Relaxed structures: Fm-3m NaBr(100) on Pbca ZnSb(010)

6 cells of NaBr(100) on 2 of ZnSb(010), with [011] along [001]; the film is strained by −0.9% and −2.8% in the plane and +0.9% along its normal. The learned potential PET-MAD placed the film on the substrate, for up to three pairs of terminations. DFT then relaxed up to 6 Å on each side of the interface, with the rest of the substrate held and the rest of the film rigid, and the same atoms of each slab alone.

The interface (42 Br, 42 Na, 48 Sb and 48 Zn atoms), relaxed in r2SCAN+rVV10:
180
Lattice="0 8.0971 0 -12.3881 0 0 0 0 56" pbc="T T F"
Sb -11.53 0.856 6.965
Sb -5.336 0.856 6.965
Sb -8.433 3.196 6.964
Sb -2.239 3.196 6.964
Zn -6.75 4.98 7.923
Zn -0.556 4.98 7.923
Zn -9.844 7.169 7.927
Zn -3.65 7.169 7.927
Sb -10.257 4.704 8.54
Sb -4.063 4.704 8.54
Sb -7.156 7.444 8.541
Sb -0.962 7.444 8.541
Zn -9.204 1.381 8.716
Zn -3.01 1.381 8.716
Zn -12.303 2.669 8.718
Zn -6.108 2.669 8.718
Zn -9.092 5.067 10.904
Zn -2.898 5.067 10.904
Zn -12.187 7.082 10.909
Zn -5.993 7.082 10.909
Sb -10.209 0.886 11.12
Sb -4.015 0.886 11.12
Sb -7.113 3.166 11.123
Sb -0.919 3.166 11.123
Sb -11.507 4.934 12.368
Sb -5.313 4.934 12.368
Sb -8.41 7.211 12.368
Sb -2.216 7.211 12.368
Zn -6.435 1.024 12.537
Zn -0.241 1.024 12.537
Zn -9.532 3.025 12.537
Zn -3.338 3.025 12.537
Zn -6.435 5.072 14.767
Zn -0.241 5.072 14.767
Zn -9.532 7.073 14.767
Zn -3.338 7.073 14.767
Sb -11.507 0.886 14.935
Sb -5.313 0.886 14.935
Sb -8.41 3.163 14.935
Sb -2.216 3.163 14.935
Sb -10.172 4.934 16.214
Sb -3.978 4.934 16.214
Sb -7.075 7.211 16.214
Sb -0.881 7.211 16.214
Zn -9.05 1.024 16.383
Zn -2.856 1.024 16.383
Zn -12.147 3.025 16.383
Zn -5.953 3.025 16.383
Zn -9.05 5.072 18.612
Zn -2.856 5.072 18.612
Zn -12.147 7.073 18.612
Zn -5.953 7.073 18.612
Sb -10.172 0.886 18.781
Sb -3.978 0.886 18.781
Sb -7.075 3.163 18.781
Sb -0.881 3.163 18.781
Sb -11.507 4.934 20.06
Sb -5.313 4.934 20.06
Sb -8.41 7.211 20.06
Sb -2.216 7.211 20.06
Zn -6.435 1.024 20.228
Zn -0.241 1.024 20.228
Zn -9.532 3.025 20.228
Zn -3.338 3.025 20.228
Zn -6.435 5.072 22.458
Zn -0.241 5.072 22.458
Zn -9.532 7.073 22.458
Zn -3.338 7.073 22.458
Sb -11.507 0.886 22.627
Sb -5.313 0.886 22.627
Sb -8.41 3.163 22.627
Sb -2.216 3.163 22.627
Sb -10.177 4.934 23.889
Sb -3.986 4.933 23.89
Sb -7.096 7.217 23.862
Sb -0.875 7.204 23.904
Zn -9.1 1.027 24.104
Zn -2.862 0.999 24.061
Zn -12.161 3.044 24.072
Zn -5.989 3.037 24.069
Zn -2.982 5.387 26.309
Zn -6.109 6.692 26.259
Zn -12.242 6.821 26.346
Sb -4.032 0.655 26.417
Sb -7.166 3.336 26.446
Zn -9.258 5.187 26.364
Sb -10.212 0.718 26.512
Sb -0.913 3.374 26.455
Zn -6.663 0.906 27.109
Zn -3.576 3.072 27.14
Zn -0.492 0.985 27.286
Zn -9.65 2.951 27.755
Sb -8.381 7.18 27.912
Sb -5.342 4.847 27.967
Sb -11.499 4.891 27.993
Sb -2.25 7.256 28.009
Br -9.082 2.287 30.275
Br -0.785 2.091 30.867
Br -4.959 2.101 30.997
Na -11.124 0.043 31.084
Na -7.048 0.068 31.055
Na -6.931 4.222 31.054
Na -2.865 0.098 31.178
Na -11.195 4.174 31.187
Na -2.892 4.163 31.177
Br -4.923 6.242 31.33
Br -0.825 6.168 31.331
Br -9.097 6.128 31.363
Na -4.944 2.099 34.044
Br -11.114 0.129 34.078
Br -7.041 0.122 34.087
Na -0.823 2.099 34.063
Br -11.133 4.088 34.127
Br -7.017 4.1 34.088
Br -2.877 4.109 34.129
Br -2.872 0.107 34.156
Na -9.065 2.121 34.232
Na -9.072 6.149 34.191
Na -4.95 6.166 34.173
Na -0.811 6.161 34.175
Na -11.139 0.083 37.103
Na -7.01 0.083 37.103
Na -2.88 0.083 37.103
Br -9.074 2.107 37.103
Br -4.945 2.107 37.103
Br -0.815 2.107 37.103
Na -11.139 4.132 37.103
Na -7.01 4.132 37.103
Na -2.88 4.132 37.103
Br -9.074 6.156 37.103
Br -4.945 6.156 37.103
Br -0.815 6.156 37.103
Br -11.139 0.083 40.074
Br -7.01 0.083 40.074
Br -2.88 0.083 40.074
Na -9.074 2.107 40.074
Na -4.945 2.107 40.074
Na -0.815 2.107 40.074
Br -11.139 4.132 40.074
Br -7.01 4.132 40.074
Br -2.88 4.132 40.074
Na -9.074 6.156 40.074
Na -4.945 6.156 40.074
Na -0.815 6.156 40.074
Na -11.139 0.083 43.046
Na -7.01 0.083 43.046
Na -2.88 0.083 43.046
Br -9.074 2.107 43.046
Br -4.945 2.107 43.046
Br -0.815 2.107 43.046
Na -11.139 4.132 43.046
Na -7.01 4.132 43.046
Na -2.88 4.132 43.046
Br -9.074 6.156 43.046
Br -4.945 6.156 43.046
Br -0.815 6.156 43.046
Br -11.137 0.08 45.997
Br -7.008 0.08 45.997
Br -2.878 0.08 45.997
Na -9.067 2.109 46.036
Na -4.938 2.109 46.036
Na -0.808 2.109 46.036
Br -11.137 4.129 45.997
Br -7.008 4.129 45.997
Br -2.878 4.129 45.997
Na -9.067 6.157 46.036
Na -4.938 6.157 46.036
Na -0.808 6.157 46.036
Na -11.136 0.08 48.913
Na -7.006 0.08 48.913
Na -2.877 0.08 48.913
Na -11.136 4.128 48.913
Na -7.006 4.128 48.913
Na -2.877 4.128 48.913
Br -9.072 2.102 49.055
Br -4.943 2.102 49.055
Br -0.813 2.102 49.055
Br -9.072 6.151 49.055
Br -4.943 6.151 49.055
Br -0.813 6.151 49.055

The strained slab of Fm-3m NaBr(100) alone (42 Br and 42 Na atoms), relaxed in r2SCAN+rVV10:
84
Lattice="0 8.0971 0 -12.3881 0 0 0 0 32" pbc="T T F"
Br -9.077 2.074 7.026
Br -4.949 2.073 7.028
Br -0.823 2.072 7.025
Br -9.076 6.123 7.022
Br -4.949 6.122 7.025
Br -0.818 6.122 7.033
Na -7.011 0.05 7.167
Na -11.141 0.053 7.169
Na -2.882 0.052 7.168
Na -11.145 4.099 7.168
Na -7.012 4.101 7.17
Na -2.887 4.098 7.17
Na -9.072 2.075 10.036
Na -4.952 2.073 10.029
Na -0.822 2.078 10.033
Na -9.083 6.123 10.026
Na -4.95 6.126 10.03
Na -0.82 6.124 10.036
Br -2.887 0.05 10.076
Br -11.145 0.051 10.078
Br -7.02 0.051 10.075
Br -11.144 4.099 10.079
Br -7.014 4.101 10.077
Br -2.886 4.099 10.078
Na -11.144 0.055 13.027
Na -7.015 0.055 13.027
Na -2.886 0.055 13.027
Br -9.08 2.079 13.027
Br -4.95 2.079 13.027
Br -0.821 2.079 13.027
Na -11.144 4.104 13.027
Na -7.015 4.104 13.027
Na -2.886 4.104 13.027
Br -9.08 6.128 13.027
Br -4.95 6.128 13.027
Br -0.821 6.128 13.027
Br -11.144 0.055 15.998
Br -7.015 0.055 15.998
Br -2.886 0.055 15.998
Na -9.08 2.079 15.998
Na -4.95 2.079 15.998
Na -0.821 2.079 15.998
Br -11.144 4.104 15.998
Br -7.015 4.104 15.998
Br -2.886 4.104 15.998
Na -9.08 6.128 15.998
Na -4.95 6.128 15.998
Na -0.821 6.128 15.998
Na -11.144 0.055 18.969
Na -7.015 0.055 18.969
Na -2.886 0.055 18.969
Br -9.08 2.079 18.969
Br -4.95 2.079 18.969
Br -0.821 2.079 18.969
Na -11.144 4.104 18.969
Na -7.015 4.104 18.969
Na -2.886 4.104 18.969
Br -9.08 6.128 18.969
Br -4.95 6.128 18.969
Br -0.821 6.128 18.969
Br -11.143 0.052 21.921
Br -7.013 0.052 21.921
Br -2.884 0.052 21.921
Br -11.143 4.101 21.921
Br -7.013 4.101 21.921
Br -2.884 4.101 21.921
Na -9.072 2.081 21.96
Na -4.943 2.081 21.96
Na -0.814 2.081 21.96
Na -9.072 6.129 21.96
Na -4.943 6.129 21.96
Na -0.814 6.129 21.96
Na -11.141 0.052 24.837
Na -7.012 0.052 24.837
Na -2.883 0.052 24.837
Na -11.141 4.1 24.837
Na -7.012 4.1 24.837
Na -2.883 4.1 24.837
Br -9.078 2.074 24.978
Br -4.948 2.074 24.978
Br -0.819 2.074 24.978
Br -9.078 6.123 24.978
Br -4.948 6.123 24.978
Br -0.819 6.123 24.978
